Relaxed structures: amorphous Si61Al15Ti15B9 oxide

A learned potential made each cell by melting and quenching, and DFT then relaxed it at 0 K.

A cell of the glass, with its volume free (Al5B3O64Si21Ti5), relaxed in r2SCAN+rVV10:
98
Lattice="11.1727 0 0 0 11.1727 0 0 0 11.1727" pbc="T T T"
O 4.338 10.002 0.082
O 10.529 10.954 0.133
Si 7.158 7.077 0.4
O 6.533 8.562 0.394
O 3.491 5.927 0.503
O 4.572 3.076 1.138
Si 5.348 9.246 1.215
O 7.458 1.1 1.361
O 2.034 9.572 1.393
O 10.794 8.73 1.537
Si 10.255 10.282 1.587
O 7.052 6.364 1.843
Al 3.515 6.756 2.039
O 4.416 8.227 1.993
O 8.699 10.155 1.997
O 1.799 7.051 2.187
Si 1.087 8.48 2.168
O 6.002 10.321 2.182
Si 7.427 11.052 2.484
Si 4.85 2.89 2.719
O 11.048 11.14 2.728
O 4.532 1.35 3.147
O 6.179 3.733 3.059
Al 6.289 5.469 3.088
O 4.467 5.903 3.356
O 2.162 1.044 3.517
O 3.659 3.554 3.628
O 0.905 8.909 3.713
Si 0.614 0.713 3.947
B 3.428 1.244 4.001
O 7.449 0.069 4.081
O 10.872 2.032 4.222
Si 3.818 4.869 4.539
O 7.188 5.949 4.602
O 9.023 3.928 4.7
O 0.468 6.443 4.782
O 7.328 8.468 4.755
B 7.871 7.297 4.885
O 2.866 7.722 4.909
Si 1.246 7.857 4.875
O 2.409 4.945 5.24
Al 6.959 10.106 5.333
O 3.673 1.265 5.367
Si 10.173 2.919 5.367
O 9.072 6.828 5.375
O 0.703 11.13 5.389
Si 8.521 5.259 5.461
O 5.152 10.075 5.573
Al 4.065 8.655 5.74
O 4.878 4.96 5.757
Si 0.965 5.311 5.821
O 0.072 4.003 5.888
O 0.663 8.577 6.205
O 2.852 9.904 6.439
Si 1.164 10.065 6.501
O 9.681 2.045 6.647
O 5.042 7.516 6.553
Ti 4.067 0.12 6.698
O 7.527 10.463 6.949
O 8.451 4.887 7.007
Si 4.855 6.007 7.035
O 1.051 5.926 7.312
O 3.542 5.86 7.936
O 6.065 5.574 7.992
O 0.837 10.459 7.973
O 3.023 1.026 8.069
O 2.02 3.722 8.268
O 4.914 10.72 8.337
Si 2.097 5.308 8.394
Si 8.126 10.161 8.394
Ti 9.878 1.96 8.501
Si 9.055 4.927 8.527
O 8.351 8.572 8.633
O 9.555 10.991 8.598
O 10.134 3.749 8.692
O 9.729 6.356 8.818
Al 1.938 2.18 8.933
O 0.341 1.491 9.209
O 7.823 4.58 9.526
Si 6.287 5.078 9.498
Ti 3.942 0.248 9.605
Si 9.374 7.733 9.586
Ti 11.12 10.483 9.58
O 8.418 1.948 9.707
O 7.296 10.668 9.737
O 10.662 8.722 9.758
O 5.197 3.922 9.862
O 1.89 5.824 9.903
O 2.257 10.513 10.093
O 3.116 2.13 10.295
O 5.428 1.396 10.4
O 6.183 6.263 10.559
O 2.722 7.918 10.578
Ti 7.314 1.001 10.688
B 2.724 6.522 10.745
Si 4.544 2.766 10.759
O 8.658 7.27 10.977
Si 2.778 9.402 11.162

A cell of the glass, with its volume free (Al5B3O64Si21Ti5), relaxed in r2SCAN+rVV10:
98
Lattice="11.04 0 0 0 11.04 0 0 0 11.04" pbc="T T T"
O 10.145 0.087 0.04
O 2.84 7.117 0.051
Si 9.073 7.102 0.138
Si 6.542 2.25 0.165
O 9.809 2.794 0.199
O 7.171 3.723 0.177
O 0.98 4.906 0.165
O 5.651 8.605 0.188
O 4.715 10.755 0.409
O 1.505 9.411 0.595
O 9.597 5.649 0.813
Al 8.688 4.044 0.923
Ti 3.872 5.563 0.966
O 1.205 2.539 1.175
Si 2.033 8.064 1.234
O 8.063 7.631 1.29
O 3.479 1.757 1.426
Si 4.701 0.763 1.635
O 6.02 1.699 1.617
Al 0.206 5.639 1.582
O 5.444 6.145 1.576
Ti 6.312 7.756 1.61
O 0.874 7.166 1.843
O 3.056 4.331 2.024
Si 2.485 2.79 2.145
O 3.282 7.986 2.326
O 8.522 3.739 2.604
O 0.116 4.688 2.991
O 6.182 8.887 3.019
O 4.532 11.003 3.015
O 2.368 2.391 3.702
Ti 9.79 3.903 3.815
Si 5.264 9.883 3.905
Si 3.382 7.687 3.953
O 4.199 6.289 4.145
O 10.533 2.298 4.318
O 1.884 7.681 4.5
O 4.153 8.952 4.631
O 10.867 9.532 4.568
O 6.131 10.675 4.995
O 8.655 0.187 5.066
Si 2.747 2.66 5.249
O 9.263 4.925 5.244
O 10.524 7.162 5.334
Si 0.621 8.276 5.289
O 3.466 4.082 5.387
Si 4.569 5.271 5.406
O 6.022 4.62 5.584
Si 10.015 10.479 5.559
Si 7.231 0.488 5.777
Si 11.003 2.071 5.833
O 3.581 1.402 5.854
O 0.014 0.493 6.166
O 6.905 1.952 6.209
O 1.413 2.703 6.166
Si 10.179 5.851 6.2
O 4.282 6.302 6.647
O 0.487 5.163 6.71
O 1.138 8.756 6.739
B 3.57 0.463 6.849
O 9.912 2.746 6.766
O 9.46 9.542 6.786
Al 6.566 3.556 6.908
O 5.372 8.618 7.334
O 7.282 10.48 7.25
O 4.814 0.182 7.375
O 2.479 10.899 7.375
O 9.318 6.357 7.496
B 8.334 9.486 7.475
Si 5.211 7.038 7.722
O 6.68 6.379 7.792
O 5.03 3.608 7.908
Si 5.731 10.054 7.934
O 7.932 3.755 8.047
Si 1.651 9.63 8.002
Si 9.379 3.085 8.231
Al 1.098 4.67 8.241
O 8.008 8.529 8.345
Si 8.103 6.878 8.367
O 1.926 6.08 8.817
O 2.683 8.676 8.856
O 9.413 1.639 8.996
O 10.615 3.949 8.98
O 0.506 10.054 9.011
O 4.482 6.91 9.148
O 2.091 3.348 9.203
Ti 4.119 3.294 9.349
Si 2.899 7.174 9.398
O 5.894 10.16 9.498
O 8.226 6.518 9.923
O 5.258 2.161 10.184
Si 9.282 1.317 10.587
O 4.223 4.665 10.553
Ti 0.685 3.305 10.659
Al 0.037 9.702 10.659
B 5.415 9.85 10.738
O 10.169 8.172 10.772
O 7.7 1.154 10.86

A cell of the glass, with its volume free (Al5B3O64Si21Ti5), relaxed in r2SCAN+rVV10:
98
Lattice="10.8045 0 0 0 10.8045 0 0 0 10.8045" pbc="T T T"
O 5.657 7.8 0.118
O 1.213 2.144 0.273
B 6.537 4.712 0.266
Si 0.525 0.669 0.4
O 10.04 5.458 0.402
Si 2.126 3.462 0.574
O 5.555 3.793 0.632
O 7.698 9.328 0.766
O 3.581 6.49 1.149
O 7.229 5.395 1.17
O 1.528 4.791 1.288
O 3.275 2.931 1.6
Al 8.869 5.066 1.593
O 3.327 0.18 1.732
Ti 1.899 6.61 1.815
O 0.521 0.167 1.944
Si 4.764 3.372 1.95
O 1.993 8.39 1.979
O 8.93 3.414 2.09
O 7.933 0.91 2.263
Al 1.992 10.069 2.309
Ti 7.493 9.949 2.443
O 5.68 10.126 2.368
Si 4.572 0.449 2.644
O 5.411 1.962 2.602
Si 8.632 2.162 2.988
O 4.784 4.474 3.114
O 8.974 6.082 3.098
O 7.496 8.212 3.35
O 9.618 9.552 3.378
O 0.445 7.088 3.532
Al 9.53 7.761 3.623
O 2.596 5.981 3.748
O 9.931 1.587 3.754
O 5.008 6.995 3.903
O 1.769 10.547 4.03
Ti 10.727 0.025 4.126
Si 4.189 5.617 4.084
O 4.223 0.741 4.243
O 7.556 2.622 4.273
B 8.415 5.577 4.284
Si 6.489 7.447 4.39
Al 5.927 1.673 4.468
O 6.716 0.115 4.626
O 7.204 6.015 4.733
Si 1.436 6.717 4.779
O 9.061 4.549 4.892
O 9.309 7.58 5.337
Ti 2.632 0.923 5.444
O 2.183 7.887 5.55
O 4.181 4.998 5.567
O 6.279 8.457 5.642
O 0.748 1.322 5.698
Si 8.237 3.381 5.652
O 5.518 2.691 5.762
O 0.753 5.739 5.883
O 0.091 9.589 5.944
Si 6.814 9.968 5.925
O 3.018 2.61 6.118
O 8.405 9.967 6.179
O 9.191 2.246 6.252
Si 4.313 3.559 6.338
Si 9.504 8.81 6.333
O 2.798 10.502 6.639
Al 1.696 9.121 6.667
Si 10.695 2.107 6.837
O 7.405 4 6.873
O 0.449 3.556 7.238
O 6.041 10.59 7.198
Si 0.849 5.109 7.382
O 2.384 5.287 7.825
O 9.476 8.259 7.827
O 4.59 3.975 7.915
O 10.536 1.208 8.178
O 1.429 8.639 8.3
Ti 7.006 3.446 8.578
O 10.761 5.759 8.587
Si 6.481 0.35 8.657
O 8.106 0.263 8.782
O 6.061 1.901 8.786
Si 3.519 4.801 8.856
B 8.713 8.091 8.926
O 7.403 8.436 9.022
Si 9.266 1.301 9.205
O 8.61 2.788 9.178
O 4.237 6.097 9.481
O 6.771 4.809 9.718
Si 1.715 8.728 9.856
O 5.852 10.269 9.866
O 2.835 3.862 9.969
Si 10.494 6.437 10.045
O 9.31 7.535 10.005
O 3.28 8.495 10.185
Si 6.649 8.942 10.383
O 1.254 10.176 10.472
O 9.83 0.842 10.644
Si 4.186 7.235 10.634
O 1.025 7.32 10.576

A cell of the glass, with its volume free (Al5B3O66Si21Ti6), relaxed in r2SCAN+rVV10:
101
Lattice="11.2535 0 0 0 11.2535 0 0 0 11.2535" pbc="T T T"
O 3.512 2.492 0.034
O 7.97 2.669 0.084
O 6.242 9.852 0.245
O 2.018 0.348 0.27
O 9.539 8.714 0.315
O 0.919 8.662 0.581
O 7.403 7.241 0.725
Si 6.787 1.875 0.894
O 2.19 5.782 0.991
Si 2.914 1.438 1.121
O 9.411 4.893 1.053
O 3.937 8.545 1.161
O 11.064 1.272 1.298
Si 8.599 8.128 1.444
O 7.269 0.533 1.693
Al 2.19 8.823 1.714
Si 6.714 10.284 1.75
O 4.072 0.746 1.943
O 6.235 2.872 2.011
B 0.488 2.179 2.069
O 1.863 2.259 2.074
O 7.899 9.315 2.26
O 9.399 7.146 2.431
Si 9.077 5.559 2.504
Si 2.362 5.891 2.578
O 5.46 9.93 2.73
O 7.507 5.324 2.775
O 11.045 3.02 2.858
O 2.691 7.465 2.906
O 2.34 10.149 2.89
Al 4.485 8.247 3.028
O 3.516 4.903 3.129
O 0.985 5.458 3.252
Al 4.013 10.877 3.298
O 5.508 6.921 3.357
Al 6.507 2.709 3.712
Si 0.009 4.31 3.813
O 9.813 4.997 3.809
Si 6.574 5.903 3.943
O 10.926 10.271 4.137
O 5.805 4.394 4.32
O 5.356 1.57 4.371
O 8.024 2.418 4.404
Si 4.133 4.435 4.535
O 4.195 9.205 4.544
Ti 1.35 10.931 4.506
O 3.253 0.634 4.561
B 4.053 1.743 4.68
O 3.566 3.004 4.997
O 8.777 0.253 5.062
B 8.843 1.635 5.127
O 8.812 8.848 5.072
O 7.415 6.521 5.169
Si 9.713 10.192 5.241
O 0.815 1.219 5.341
O 0.493 3.85 5.259
O 3.992 5.581 5.625
O 1.738 9.862 5.852
O 9.755 2.235 5.981
Si 7.928 7.855 6.016
Si 0.094 2.478 6.05
Ti 4.783 9.077 6.264
O 6.544 8.669 6.368
O 10.42 10.12 6.731
Si 3.892 6.091 7.146
O 3.992 7.693 7.11
O 8.793 7.405 7.286
O 4.29 10.512 7.254
O 1.151 7.819 7.385
Ti 0.784 9.583 7.374
O 0.561 2.803 7.562
O 2.457 5.571 7.676
O 5.109 5.505 8.061
Si 1.31 6.532 8.337
O 11.113 5.814 8.446
O 1.852 10.625 8.457
Al 9.812 7.045 8.638
Si 3.452 10.813 8.611
O 3.868 1.033 9.104
Ti 0.256 3.425 9.215
O 5.125 3.275 9.331
O 10.781 8.386 9.362
Si 5.19 4.852 9.537
O 9.744 3.813 9.611
O 8.648 6.435 9.841
O 1.948 6.853 9.823
O 3.936 9.741 9.75
O 5.976 7.628 9.854
O 0.361 1.867 10.076
O 1.585 4.299 10.124
Si 4.571 2.009 10.161
O 6.637 5.162 10.34
Si 7.19 6.764 10.447
O 4.039 5.412 10.504
O 10.949 10.653 10.623
Si 2.427 5.55 10.682
Ti 8.581 4.259 10.819
Si 10.944 9.047 10.845
Ti 4.944 8.832 10.857
O 5.812 1.357 10.951
Si 0.458 0.688 11.16

A cell of the glass, with its volume free (Al5B3O64Si21Ti5), relaxed in r2SCAN+rVV10:
98
Lattice="11.276 0 0 0 11.276 0 0 0 11.276" pbc="T T T"
Si 9.741 4.245 0.034
O 3.938 2.229 0.099
O 1.663 8.256 0.279
O 0.256 10.661 0.341
O 4.223 7.103 0.36
O 8.038 7.682 0.433
O 5.492 0.573 0.618
O 8.262 3.892 0.573
B 5.135 1.896 0.666
O 1.188 5.926 0.809
Al 2.679 6.969 1.053
O 5.963 2.838 1.204
O 10.765 3.936 1.234
O 2.83 10.842 1.325
O 8.149 1.307 1.435
O 2.138 3.558 1.447
Si 7.542 2.814 1.584
O 10.202 8.679 1.58
Si 0.89 4.537 1.704
Si 8.578 8.396 1.753
Si 11.003 10.083 1.784
O 7.888 9.868 1.936
Si 8.426 0.054 2.441
O 10.052 11.159 2.522
O 1.009 9.738 2.727
O 2.953 6.746 2.767
Si 2.501 10.384 2.83
O 8.456 7.43 3.033
O 7.712 3.262 3.118
O 0.717 4.948 3.217
O 3.671 9.317 3.198
O 7.786 0.359 3.889
O 9.034 5.285 3.938
B 8.276 6.428 3.942
Si 3.52 7.851 3.852
O 2.371 0.195 4.061
Si 8.602 3.767 4.371
Ti 1.559 6.005 4.386
O 9.852 2.775 4.645
O 4.808 7.374 4.655
O 2.151 7.858 4.713
O 7.307 6.563 4.897
O 5.002 0.388 5.026
O 0.272 1.254 5.025
O 2.829 5.031 5.101
O 6.643 9.158 5.054
Ti 6.624 10.964 5.141
Si 1.203 11.259 5.345
B 10.331 1.737 5.396
O 0.188 6.534 5.435
Si 6.223 7.646 5.415
O 0.401 9.88 5.398
Al 3.516 1.029 5.587
O 7.763 3.734 5.731
O 3.372 2.659 6.015
O 5.266 4.428 5.972
Ti 0.692 8.163 6.072
Si 3.674 4.216 6.238
O 2.297 0.171 6.5
O 9.684 1.152 6.466
O 7.128 0.102 6.808
Si 6.574 3.949 6.779
O 6.117 7.439 7.014
O 2.162 7.968 7.156
O 10.778 8.244 7.474
O 6.33 2.546 7.557
O 3.308 4.915 7.631
O 6.967 5.054 7.88
Si 9.798 0.778 8.048
Si 6.926 1.129 8.046
Si 6.75 6.606 8.263
O 0.806 4.012 8.546
O 10.001 10.494 8.53
O 11.133 1.49 8.582
O 8.405 1.273 8.719
Si 2.147 8.04 8.732
O 8.156 7.176 8.788
Si 10.81 9.143 8.789
Al 2.177 4.987 8.898
O 5.866 0.484 9.076
O 1.16 9.324 9.189
O 3.601 8.194 9.322
Si 0.267 2.797 9.421
O 1.44 6.659 9.376
O 5.727 6.704 9.516
O 10.138 3.282 10.102
O 10.396 8.185 10.086
O 3.22 10.86 10.062
Al 8.891 7.195 10.313
Si 4.831 7.763 10.317
O 2.914 4.499 10.388
Ti 5.012 10.912 10.411
O 1.402 2.341 10.516
O 5.557 9.193 10.609
O 10.012 5.851 10.862
Al 0.357 7.002 10.857
Ti 1.946 10.149 11.126
Si 2.644 3.158 11.212

A cell of the glass, with its volume free (Al6B4O67Si21Ti5), relaxed in r2SCAN+rVV10:
103
Lattice="11.496 0 0 0 11.496 0 0 0 11.496" pbc="T T T"
Al 2.71 4.807 0.012
O 1.735 6.187 0.14
O 1.364 8.766 0.316
O 4.371 8.263 0.577
O 1.637 1.186 0.669
O 9.958 8.511 0.674
O 5.874 6.057 0.797
Ti 11.347 0.365 1.156
Si 7.451 2.527 1.162
O 5.971 3.12 1.292
O 3.562 4.162 1.33
O 7.565 0.966 1.613
O 7.577 8.054 1.657
Al 4.246 9.309 1.947
O 2.923 10.51 1.872
Si 9.041 8.653 1.984
Si 4.554 3.186 2.109
O 8.457 3.378 2.108
Ti 1.438 9.078 2.056
O 0.234 10.429 2.138
Al 2.649 0.726 2.165
O 10.068 1.059 2.199
O 4.046 1.674 2.211
Ti 6.792 6.567 2.27
O 8.853 10.206 2.362
Si 8.678 0.289 2.608
O 0.646 7.642 2.826
O 5.499 10.063 2.866
O 3.156 8.316 3
O 9.634 7.709 3.167
O 1.531 1.185 3.428
O 7.704 5.431 3.469
O 5.722 7.138 3.533
O 4.822 3.822 3.584
Si 8.281 3.905 3.63
Si 10.991 7.09 3.809
O 11.154 5.489 3.943
B 5.224 10.436 4.131
O 8.388 0.513 4.177
B 10.967 4.183 4.324
O 9.681 3.718 4.401
O 7.161 3.082 4.459
O 0.511 3.342 4.628
Si 3.127 8.686 4.578
Si 1.391 1.982 4.816
O 1.656 9.354 4.832
O 5.901 11.423 4.79
Si 5.709 3.675 4.927
O 4.201 9.855 4.876
Al 6.513 6.532 4.987
O 11.16 7.708 5.316
Si 7.392 0.043 5.376
O 2.842 2.391 5.41
O 8.075 7.252 5.35
O 3.353 7.441 5.609
O 5.906 5.086 5.66
Si 0.452 8.99 5.87
O 0.837 0.996 6.013
O 5.079 2.677 6.034
O 7.882 10.134 6.021
O 10.934 10.261 5.966
B 3.831 2.231 6.32
O 5.807 7.812 6.282
O 7.346 1.095 6.613
Ti 7.632 8.395 6.571
Si 11.123 0.203 6.674
O 9.885 1.199 6.709
Si 4.322 7.601 6.915
O 1.098 8.725 7.327
Si 8.557 1.35 7.637
O 3.642 1.686 7.592
O 3.737 8.864 7.758
O 4.352 6.294 7.867
O 7.904 7.571 8.091
O 8.43 2.882 8.235
O 11.378 11.268 8.313
Si 2.259 8.991 8.426
O 8.685 0.345 8.875
Si 4.315 2.285 8.941
O 4.089 3.902 8.861
O 2.06 10.512 9.02
B 1.13 11.492 8.996
O 5.928 2.149 9.141
Si 4.77 5.337 9.074
O 6.447 5.104 9.257
Ti 7.249 3.282 9.501
Al 7.35 6.811 9.513
O 1.2 1.198 9.584
O 2.189 7.865 9.564
Al 9.918 10.897 9.603
O 9.612 9.225 9.672
O 5.867 7.526 10.031
O 3.635 1.657 10.276
O 11.251 7.268 10.28
O 4.087 5.806 10.534
O 8.682 6.81 10.58
Si 9.827 7.951 10.64
Si 2.087 1.932 10.739
O 1.838 3.497 10.767
Si 1.247 7.463 10.841
O 7.894 2.819 11.104
O 10.656 11.456 11.085
Si 5.038 7.045 11.313
